Relaxed surfaces of CuGeCdO4 (Imma)

Miller indices refer to the conventional cell with roughly a = 5.9 Å, b = 5.9 Å, c = 9.2 Å. A slab's termination, or an adsorbate's site, needn't be the most stable one. Unless it was free, the lattice is the bulk crystal's, which may come from another functional.

A (103) slab with OH added as an adsorbate (12 Cd, 12 Cu, 12 Ge, 1 H and 49 O atoms, net moment 6.7 μB), relaxed in r2SCAN with the first 51 atoms held:
86
Lattice="10.3236 0 0 3.2512 11.1215 0 0 0 22.7468" pbc="T T F"
O 1.755 5.566 6.343
O 1.461 2.509 6.438
O 2.551 8.348 6.381
O 4.12 11.066 6.506
Cu 2.454 0.957 6.629
O 7.047 2.473 6.668
O 8.673 8.015 6.712
O 7.96 5.219 6.785
O 9.536 10.786 6.775
Cd 10.228 4.591 6.917
Cd 11.769 10.1 6.957
Cd 2.89 4.001 7.228
Cd 4.338 9.057 7.301
Ge 5.762 1.367 7.392
Cu 10.507 1.459 7.394
Ge 6.583 4.114 7.437
Cu 11.929 7.099 7.395
Ge 8.166 9.641 7.406
Ge 7.383 6.888 7.451
O 4.092 0.317 7.569
O 4.906 3.124 7.6
O 6.501 8.625 7.6
O 5.806 5.837 7.711
O 9.15 0.465 8.485
O 9.889 3.004 8.457
O 10.718 6.078 8.594
O 11.435 8.589 8.64
Cu 8.231 2.108 8.867
Cu 9.791 7.705 9.007
O 6.371 1.266 9.1
O 7.173 3.788 9.132
O 8.675 9.434 9.14
O 7.989 6.854 9.175
O 1.991 3.973 9.34
O 1.219 1.128 9.456
O 2.835 6.742 9.474
O 3.614 9.485 9.463
Cd 4.835 6.137 9.732
Cd 3.216 0.571 9.776
Ge 10.097 0.066 10.123
Cu 5.793 2.83 10.116
Ge 10.927 2.856 10.067
Ge 11.723 5.627 10.123
Cu 7.329 8.424 10.131
Ge 12.518 8.398 10.18
Cd 8.286 5.117 10.515
Cd 9.906 10.683 10.471
O 9.508 1.769 10.784
O 10.287 4.512 10.772
O 11.902 10.125 10.791
O 11.131 7.281 10.907
O 4.392 1.888 11.047
O 5.128 4.405 11.04
O 5.912 7.481 11.071
Cu 3.342 3.569 11.217
O 6.767 9.97 11.206
Cu 4.905 9.182 11.447
O 1.683 2.691 11.617
O 2.37 5.162 11.69
O 3.228 8.262 11.79
O 3.926 10.81 11.801
O 8.23 7.993 12.391
O 7.308 5.385 12.51
O 9.058 11.057 12.46
O 6.631 2.649 12.574
Ge 6.558 7.118 12.74
Ge 4.976 1.592 12.761
Cu 1.21 4.113 12.802
Ge 5.735 4.354 12.77
Cd 8.776 2.062 12.937
Cu 12.822 9.777 12.851
Cd 10.181 7.197 12.972
Ge 7.543 9.842 12.975
Cd 1.498 1.136 13.265
Cd 2.855 6.705 13.341
O 3.634 0.478 13.441
O 5.148 6.023 13.401
O 4.458 3.217 13.488
O 6.194 8.698 13.598
O 8.791 0.093 13.809
O 10.607 2.879 13.798
O 11.637 8.61 13.838
O 11.326 5.579 13.854
Cu 10.546 10.183 14.056
O 8.691 9.702 14.492
H 8.404 9.045 15.134

A (103) slab (12 Cd, 12 Cu, 12 Ge and 48 O atoms, net moment 7.2 μB), relaxed in r2SCAN with the first 51 atoms held:
84
Lattice="10.3236 0 0 3.2512 11.1215 0 0 0 22.7468" pbc="T T F"
O 1.755 5.566 6.343
O 1.461 2.509 6.438
O 2.551 8.348 6.381
O 4.12 11.066 6.506
Cu 2.454 0.957 6.629
O 7.047 2.473 6.668
O 8.673 8.015 6.712
O 7.96 5.219 6.785
O 9.536 10.786 6.775
Cd 10.228 4.591 6.917
Cd 11.769 10.1 6.957
Cd 2.89 4.001 7.228
Cd 4.338 9.057 7.301
Ge 5.762 1.367 7.392
Cu 10.507 1.459 7.394
Ge 6.583 4.114 7.437
Cu 11.929 7.099 7.395
Ge 8.166 9.641 7.406
Ge 7.383 6.888 7.451
O 4.092 0.317 7.569
O 4.906 3.124 7.6
O 6.501 8.625 7.6
O 5.806 5.837 7.711
O 9.15 0.465 8.485
O 9.889 3.004 8.457
O 10.718 6.078 8.594
O 11.435 8.589 8.64
Cu 8.231 2.108 8.867
Cu 9.791 7.705 9.007
O 6.371 1.266 9.1
O 7.173 3.788 9.132
O 8.675 9.434 9.14
O 7.989 6.854 9.175
O 1.991 3.973 9.34
O 1.219 1.128 9.456
O 2.835 6.742 9.474
O 3.614 9.485 9.463
Cd 4.835 6.137 9.732
Cd 3.216 0.571 9.776
Ge 10.097 0.066 10.123
Cu 5.793 2.83 10.116
Ge 10.927 2.856 10.067
Ge 11.723 5.627 10.123
Cu 7.329 8.424 10.131
Ge 12.518 8.398 10.18
Cd 8.286 5.117 10.515
Cd 9.906 10.683 10.471
O 9.508 1.769 10.784
O 10.287 4.512 10.772
O 11.902 10.125 10.791
O 11.131 7.281 10.907
O 4.446 1.82 11.106
O 5.132 4.4 11.072
O 5.948 7.465 11.115
O 6.751 9.989 11.147
Cu 3.33 3.55 11.24
Cu 4.891 9.146 11.38
O 1.685 2.666 11.609
O 2.403 5.176 11.655
O 3.232 8.249 11.789
O 3.971 10.79 11.762
O 7.315 5.417 12.535
O 6.62 2.629 12.648
O 8.215 8.129 12.647
O 9.03 10.936 12.675
Ge 4.955 1.613 12.84
Ge 5.738 4.365 12.795
Ge 6.536 7.139 12.81
Cd 8.783 2.191 12.945
Cu 11.512 4.154 12.852
Cu 12.937 9.794 12.852
Ge 7.361 9.885 12.854
Cd 10.231 7.255 13.018
Cd 1.356 1.152 13.29
Cd 2.889 6.666 13.331
O 3.587 0.467 13.474
O 4.447 3.239 13.533
O 5.161 6.034 13.462
O 6.074 8.781 13.578
Cu 10.665 10.293 13.615
O 8.999 0.184 13.744
O 11.663 8.742 13.808
O 10.571 2.899 13.867
O 11.362 5.686 13.903

A (103) slab (12 Cd, 12 Cu, 12 Ge and 48 O atoms, net moment 8 μB), relaxed in HSE06+D4 with the first 51 atoms held:
84
Lattice="10.3236 0 0 3.2512 11.1215 0 0 0 22.7468" pbc="T T F"
O 1.755 5.566 6.343
O 1.461 2.509 6.438
O 2.551 8.348 6.381
O 4.12 11.066 6.506
Cu 2.454 0.957 6.629
O 7.047 2.473 6.668
O 8.673 8.015 6.712
O 7.96 5.219 6.785
O 9.536 10.786 6.775
Cd 10.228 4.591 6.917
Cd 11.769 10.1 6.957
Cd 2.89 4.001 7.228
Cd 4.338 9.057 7.301
Ge 5.762 1.367 7.392
Cu 10.507 1.459 7.394
Ge 6.583 4.114 7.437
Cu 11.929 7.099 7.395
Ge 8.166 9.641 7.406
Ge 7.383 6.888 7.451
O 4.092 0.317 7.569
O 4.906 3.124 7.6
O 6.501 8.625 7.6
O 5.806 5.837 7.711
O 9.15 0.465 8.485
O 9.889 3.004 8.457
O 10.718 6.078 8.594
O 11.435 8.589 8.64
Cu 8.231 2.108 8.867
Cu 9.791 7.705 9.007
O 6.371 1.266 9.1
O 7.173 3.788 9.132
O 8.675 9.434 9.14
O 7.989 6.854 9.175
O 1.991 3.973 9.34
O 1.219 1.128 9.456
O 2.835 6.742 9.474
O 3.614 9.485 9.463
Cd 4.835 6.137 9.732
Cd 3.216 0.571 9.776
Ge 10.097 0.066 10.123
Cu 5.793 2.83 10.116
Ge 10.927 2.856 10.067
Ge 11.723 5.627 10.123
Cu 7.329 8.424 10.131
Ge 12.518 8.398 10.18
Cd 8.286 5.117 10.515
Cd 9.906 10.683 10.471
O 9.508 1.769 10.784
O 10.287 4.512 10.772
O 11.902 10.125 10.791
O 11.131 7.281 10.907
O 5.123 4.391 11.027
O 4.436 1.838 11.051
O 5.937 7.482 11.074
O 6.721 9.979 11.096
Cu 3.293 3.564 11.192
Cu 4.847 9.152 11.358
O 1.693 2.651 11.568
O 2.413 5.181 11.619
O 3.21 8.257 11.795
O 3.959 10.793 11.758
O 7.294 5.425 12.485
O 6.591 2.631 12.561
O 8.187 8.15 12.568
O 8.985 10.952 12.608
Ge 5.723 4.37 12.742
Ge 4.926 1.623 12.776
Ge 6.526 7.145 12.758
Cu 12.875 9.823 12.834
Ge 7.332 9.894 12.793
Cd 8.769 2.239 12.919
Cu 11.468 4.187 12.875
Cd 10.234 7.278 12.995
Cd 1.319 1.196 13.232
Cd 2.881 6.637 13.269
O 3.576 0.474 13.403
O 5.164 6.033 13.402
O 4.457 3.237 13.493
O 6.073 8.781 13.531
O 8.924 0.246 13.719
Cu 10.617 10.428 13.672
O 11.506 8.852 13.78
O 10.53 2.88 13.861
O 11.375 5.768 13.905

A (103) slab with OH added as an adsorbate (12 Cd, 12 Cu, 12 Ge, 1 H and 49 O atoms, net moment 7 μB), relaxed in HSE06+D4 with the first 51 atoms held:
86
Lattice="10.3236 0 0 3.2512 11.1215 0 0 0 22.7468" pbc="T T F"
O 1.755 5.566 6.343
O 1.461 2.509 6.438
O 2.551 8.348 6.381
O 4.12 11.066 6.506
Cu 2.454 0.957 6.629
O 7.047 2.473 6.668
O 8.673 8.015 6.712
O 7.96 5.219 6.785
O 9.536 10.786 6.775
Cd 10.228 4.591 6.917
Cd 11.769 10.1 6.957
Cd 2.89 4.001 7.228
Cd 4.338 9.057 7.301
Ge 5.762 1.367 7.392
Cu 10.507 1.459 7.394
Ge 6.583 4.114 7.437
Cu 11.929 7.099 7.395
Ge 8.166 9.641 7.406
Ge 7.383 6.888 7.451
O 4.092 0.317 7.569
O 4.906 3.124 7.6
O 6.501 8.625 7.6
O 5.806 5.837 7.711
O 9.15 0.465 8.485
O 9.889 3.004 8.457
O 10.718 6.078 8.594
O 11.435 8.589 8.64
Cu 8.231 2.108 8.867
Cu 9.791 7.705 9.007
O 6.371 1.266 9.1
O 7.173 3.788 9.132
O 8.675 9.434 9.14
O 7.989 6.854 9.175
O 1.991 3.973 9.34
O 1.219 1.128 9.456
O 2.835 6.742 9.474
O 3.614 9.485 9.463
Cd 4.835 6.137 9.732
Cd 3.216 0.571 9.776
Ge 10.097 0.066 10.123
Cu 5.793 2.83 10.116
Ge 10.927 2.856 10.067
Ge 11.723 5.627 10.123
Cu 7.329 8.424 10.131
Ge 12.518 8.398 10.18
Cd 8.286 5.117 10.515
Cd 9.906 10.683 10.471
O 9.508 1.769 10.784
O 10.287 4.512 10.772
O 11.902 10.125 10.791
O 11.131 7.281 10.907
O 4.37 1.907 11.005
O 5.101 4.401 11.002
O 5.891 7.494 11.04
Cu 3.32 3.576 11.171
O 6.745 9.974 11.175
Cu 4.877 9.187 11.42
O 1.677 2.704 11.611
O 2.356 5.151 11.685
O 3.21 8.269 11.79
O 3.916 10.816 11.794
O 8.193 7.99 12.367
O 9.011 11.074 12.416
O 6.6 2.66 12.5
O 7.274 5.391 12.465
Ge 4.946 1.602 12.711
Ge 5.714 4.362 12.721
Ge 6.53 7.125 12.697
Cu 11.516 4.119 12.765
Cu 12.773 9.793 12.825
Cd 8.751 2.071 12.9
Cd 10.158 7.205 12.929
Ge 7.497 9.861 12.929
Cd 1.467 1.15 13.223
Cd 2.816 6.712 13.287
O 3.604 0.499 13.385
O 4.459 3.219 13.449
O 5.134 6.023 13.353
O 6.161 8.708 13.542
O 10.586 2.905 13.745
O 8.727 0.125 13.768
O 11.299 5.569 13.801
O 11.55 8.638 13.798
Cu 10.5 10.208 14.049
O 8.631 9.722 14.445
H 8.328 9.088 15.097
